Relaxed crystal structures

NaCo3S4 (P-3m1), relaxed in r2SCAN:
{"group": "P-3m1", "cell": {"a": 3.555, "c": 12.327}, "sites": [["Na", "1b", 0, 0, 0.5], ["Co", "1a", 0, 0, 0], ["Co", "2d", "1/3", "2/3", 0.2692], ["S", "2d", "1/3", "2/3", 0.0882], ["S", "2d", "1/3", "2/3", 0.6583]]}

NaCo4S5 (P-6m2), relaxed in r2SCAN:
{"group": "P-6m2", "cell": {"a": 3.519, "c": 14.955}, "sites": [["Na", "1d", "1/3", "2/3", 0.5], ["Co", "2h", "1/3", "2/3", 0.0886], ["Co", "2i", "2/3", "1/3", 0.3062], ["S", "1a", 0, 0, 0], ["S", "2i", "2/3", "1/3", 0.1576], ["S", "2g", 0, 0, 0.3667]]}

NaCo4S5 (R-3m), relaxed in r2SCAN:
{"group": "R-3m", "cell": {"a": 3.516, "c": 45.157}, "sites": [["Na", "3b", 0, 0, 0.5], ["Co", "6c", 0, 0, 0.3647], ["Co", "6c", 0, 0, 0.2303], ["S", "3a", 0, 0, 0], ["S", "6c", 0, 0, 0.2794], ["S", "6c", 0, 0, 0.1233]]}
